Relaxed structures: P21/m ZrSe3(001) on R3c LiTaO3(11-20)

2 cells of ZrSe3(001) on 1 of LiTaO3(11-20), with [100] along [1-10-1]; the film is strained by +4.4% and −4.5% in the plane and +0.7% along its normal. The learned potential PET-MAD placed the film on the substrate, for up to three pairs of terminations. DFT then relaxed up to 6 Å on each side of the interface, with the rest of the substrate held and the rest of the film rigid, and the same atoms of each slab alone.

The interface (16 Li, 48 O, 36 Se, 16 Ta and 12 Zr atoms), relaxed in r2SCAN+rVV10:
128
Lattice="5.4536 0 0 0.6605 7.4462 0 0 0 61.44" pbc="T T F"
O 1.728 5.272 6.623
O 1.399 1.202 7.115
O 5.033 3.453 7.337
Ta 5.878 5.208 7.794
O 5.327 7.134 7.93
Li 2.701 0.148 8.033
Ta 5.378 1.623 8.001
Li 3.122 3.708 8.073
O 3.399 1.908 8.924
O 1.566 4.666 9.166
O 4.299 4.86 9.479
O 0.656 1.926 9.691
O 2.744 7.153 9.928
Li 5.759 3.82 10.548
Ta 2.565 1.626 10.585
Ta 2.895 5.355 10.591
Li 0.15 0.046 10.768
O 2.548 3.41 11.238
O 1.032 5.703 11.529
O 4.054 0.999 11.586
O 1.311 1.03 12.153
O 3.772 5.703 12.243
O 5.239 3.431 12.508
Li 2.76 0.021 13.162
Ta 5.257 1.629 13.162
Li 3.09 3.744 13.162
Ta 5.587 5.352 13.162
O 5.569 7.154 13.815
O 3.444 1.983 14.07
O 1.66 4.754 14.156
O 4.387 4.754 14.724
O 0.717 1.983 14.809
O 2.842 7.154 15.065
Li 0.033 0.021 15.718
Ta 2.53 1.629 15.718
Li 0.363 3.744 15.718
Ta 2.86 5.352 15.718
O 2.512 3.431 16.372
O 1.047 5.706 16.627
O 4.056 1.031 16.713
O 1.33 1.031 17.28
O 3.774 5.706 17.366
O 5.239 3.431 17.621
Li 2.76 0.021 18.275
Ta 5.257 1.629 18.275
Li 3.09 3.744 18.275
Ta 5.587 5.352 18.275
O 5.569 7.154 18.928
O 3.444 1.983 19.183
O 1.66 4.754 19.269
O 4.387 4.754 19.837
O 0.717 1.983 19.922
O 2.842 7.154 20.178
Li 0.033 0.021 20.831
Ta 2.53 1.629 20.831
Li 0.363 3.744 20.831
Ta 2.86 5.352 20.831
O 2.512 3.431 21.484
O 4.044 1.051 21.849
O 1.056 5.696 21.771
O 1.337 1 22.42
O 3.784 5.747 22.424
O 5.314 3.4 22.761
Li 2.885 0.054 23.227
Ta 5.305 1.62 23.43
Ta 5.597 5.349 23.41
Li 2.938 3.77 23.454
O 5.471 7.155 24.067
O 3.392 1.919 24.329
O 1.504 4.881 24.6
O 4.159 4.67 24.697
O 0.699 1.894 25.095
Li 5.444 0.08 25.955
Ta 2.668 1.595 26.016
Li 0.401 3.768 26.011
O 2.635 7.106 26.074
Ta 3.172 5.184 26.185
O 2.36 3.444 26.655
O 4.152 1.139 26.878
O 4.687 5.144 27.119
Se 2.413 5.826 29.334
Se 2.205 2.076 29.501
Se 5.331 2.432 29.549
Se 5.565 6.156 29.706
Zr 0.887 0.409 31.177
Zr 1.223 4.126 31.166
Se 3.61 0.413 32.14
Se 3.942 4.134 32.128
Se 1.05 2.266 33.167
Se 1.398 5.984 33.168
Zr 3.78 2.271 34.122
Zr 4.111 5.994 34.122
Se 2.454 0.395 35.802
Se 4.797 0.427 35.772
Se 2.784 4.118 35.802
Se 5.127 4.15 35.772
Se 0.968 2.282 39.016
Se 1.299 6.005 39.016
Se 4.081 2.249 39.054
Se 4.411 5.972 39.054
Zr 5.098 0.401 40.703
Zr 5.428 4.124 40.703
Se 2.371 0.41 41.659
Se 2.701 4.133 41.659
Se 5.266 2.266 42.689
Se 5.596 5.989 42.689
Zr 2.538 2.271 43.647
Zr 2.869 5.994 43.647
Se 1.212 0.395 45.328
Se 3.555 0.427 45.298
Se 1.542 4.118 45.328
Se 3.885 4.15 45.298
Se 5.18 2.282 48.542
Se 5.51 6.005 48.542
Se 2.839 2.249 48.58
Se 3.169 5.972 48.58
Zr 3.856 0.401 50.229
Zr 4.186 4.124 50.229
Se 1.132 0.405 51.199
Se 1.462 4.128 51.199
Se 4.024 2.265 52.205
Se 4.354 5.988 52.205
Zr 1.291 2.261 53.191
Zr 1.621 5.984 53.191
Se 2.287 0.299 54.84
Se 5.405 0.506 54.826
Se 2.617 4.022 54.84
Se 5.735 4.229 54.826

The strained slab of P21/m ZrSe3(001) alone (36 Se and 12 Zr atoms), relaxed in r2SCAN+rVV10:
48
Lattice="5.4536 0 0 0.6605 7.4462 0 0 0 38.4" pbc="T T F"
Se 2.238 2.139 6.546
Se 2.568 5.862 6.546
Se 5.353 2.389 6.552
Se 5.683 6.112 6.552
Zr 0.906 0.402 8.194
Zr 1.236 4.125 8.194
Se 3.632 0.403 9.16
Se 3.962 4.126 9.16
Se 1.072 2.263 10.189
Se 1.402 5.987 10.189
Zr 3.798 2.265 11.147
Zr 4.128 5.988 11.147
Se 2.471 0.389 12.827
Se 4.814 0.421 12.797
Se 2.801 4.112 12.827
Se 5.144 4.144 12.797
Se 0.985 2.276 16.041
Se 1.316 5.999 16.041
Se 4.098 2.243 16.08
Se 4.428 5.966 16.08
Zr 5.115 0.395 17.728
Zr 5.445 4.118 17.728
Se 2.388 0.404 18.684
Se 2.718 4.127 18.684
Se 5.283 2.259 19.714
Se 5.613 5.982 19.714
Zr 2.556 2.265 20.672
Zr 2.886 5.988 20.672
Se 3.572 0.421 22.323
Se 3.902 4.144 22.323
Se 1.229 0.389 22.353
Se 1.559 4.112 22.353
Se 2.856 2.243 25.605
Se 5.197 2.276 25.567
Se 3.186 5.966 25.605
Se 5.527 5.999 25.567
Zr 3.873 0.395 27.254
Zr 4.203 4.118 27.254
Se 1.149 0.398 28.224
Se 1.479 4.122 28.224
Se 4.041 2.259 29.23
Se 4.371 5.981 29.23
Zr 1.308 2.255 30.216
Zr 1.638 5.978 30.216
Se 2.304 0.293 31.865
Se 5.422 0.5 31.851
Se 2.634 4.016 31.865
Se 5.752 4.223 31.851

The interface (16 Li, 48 O, 36 Se, 16 Ta and 12 Zr atoms), relaxed in r2SCAN+rVV10:
128
Lattice="5.4536 0 0 0.6605 7.4462 0 0 0 61.44" pbc="T T F"
O 1.459 1.001 6.968
O 3.684 5.318 7.075
O 5.576 3.393 7.201
Li 2.628 3.689 7.673
Li 3.29 7.171 7.657
Ta 5.497 1.573 7.882
Ta 5.247 5.171 7.986
O 5.441 7.133 8.028
O 3.503 2.045 8.736
O 1.659 4.832 8.911
O 0.751 1.888 9.569
O 4.472 4.71 9.616
O 2.903 7.151 9.779
Ta 2.657 1.63 10.36
Ta 2.766 5.359 10.44
Li 0.433 3.647 10.524
Li 0.175 0.107 10.593
O 2.503 3.407 11.076
O 4.098 1.019 11.418
O 1.067 5.752 11.381
O 1.323 1.058 11.999
O 3.78 5.685 12.096
O 5.239 3.431 12.36
Li 2.76 0.021 13.013
Ta 5.257 1.629 13.013
Li 3.09 3.744 13.013
Ta 5.587 5.352 13.013
O 5.569 7.154 13.666
O 3.444 1.983 13.922
O 1.66 4.754 14.007
O 4.387 4.754 14.575
O 0.717 1.983 14.661
O 2.842 7.154 14.916
Li 0.033 0.021 15.569
Ta 2.53 1.629 15.569
Li 0.363 3.744 15.569
Ta 2.86 5.352 15.569
O 2.512 3.431 16.223
O 1.047 5.706 16.478
O 4.056 1.031 16.564
O 1.33 1.031 17.131
O 3.774 5.706 17.217
O 5.239 3.431 17.472
Li 2.76 0.021 18.126
Ta 5.257 1.629 18.126
Li 3.09 3.744 18.126
Ta 5.587 5.352 18.126
O 5.569 7.154 18.779
O 3.444 1.983 19.034
O 1.66 4.754 19.12
O 4.387 4.754 19.688
O 0.717 1.983 19.773
O 2.842 7.154 20.029
Li 0.033 0.021 20.682
Ta 2.53 1.629 20.682
Li 0.363 3.744 20.682
Ta 2.86 5.352 20.682
O 2.512 3.431 21.335
O 1.05 5.683 21.59
O 4.052 1.063 21.701
O 1.37 1.021 22.282
O 3.804 5.755 22.303
O 5.223 3.401 22.636
Li 2.903 0.105 23.091
Li 3.148 3.635 23.178
Ta 5.504 5.349 23.247
Ta 5.379 1.617 23.347
O 5.641 7.143 23.911
O 3.464 1.856 24.141
O 1.757 4.724 24.07
O 4.377 4.861 24.777
O 0.774 2.049 24.974
Ta 2.526 5.161 25.718
O 2.637 7.117 25.69
Ta 2.738 1.556 25.826
Li 5.265 3.663 26.042
Li 5.969 7.08 26.029
O 2.966 3.378 26.462
O 0.939 5.191 26.609
O 4.13 0.892 26.72
Se 1.203 2.296 29.074
Se 3.585 5.842 29.068
Se 1.273 6.088 29.447
Se 3.527 2.154 29.466
Zr 2.082 0.372 30.9
Zr 2.38 4.104 30.916
Se 4.801 0.368 31.888
Se 5.119 4.093 31.867
Se 2.212 2.228 32.905
Se 2.586 5.961 32.907
Zr 4.962 2.23 33.864
Zr 5.292 5.954 33.864
Se 0.505 0.383 35.544
Se 3.616 0.351 35.514
Se 0.835 4.106 35.544
Se 3.946 4.074 35.514
Se 2.321 2.22 38.758
Se 4.661 2.252 38.797
Se 2.651 5.943 38.758
Se 4.992 5.975 38.797
Zr 3.314 0.377 40.445
Zr 3.644 4.1 40.445
Se 0.588 0.368 41.401
Se 0.918 4.091 41.401
Se 3.477 2.236 42.431
Se 3.807 5.959 42.431
Zr 0.75 2.23 43.389
Zr 1.081 5.954 43.389
Se 4.858 0.351 45.04
Se 5.188 4.074 45.04
Se 1.747 0.383 45.07
Se 2.077 4.106 45.07
Se 3.563 2.22 48.284
Se 0.45 2.252 48.322
Se 3.893 5.943 48.284
Se 0.78 5.975 48.322
Zr 4.556 0.377 49.971
Zr 4.886 4.1 49.971
Se 1.827 0.373 50.941
Se 2.157 4.096 50.941
Se 4.719 2.237 51.947
Se 5.049 5.96 51.947
Zr 1.998 2.24 52.933
Zr 2.328 5.963 52.933
Se 3.007 0.272 54.568
Se 0.672 0.479 54.582
Se 3.338 3.995 54.568
Se 1.002 4.202 54.582
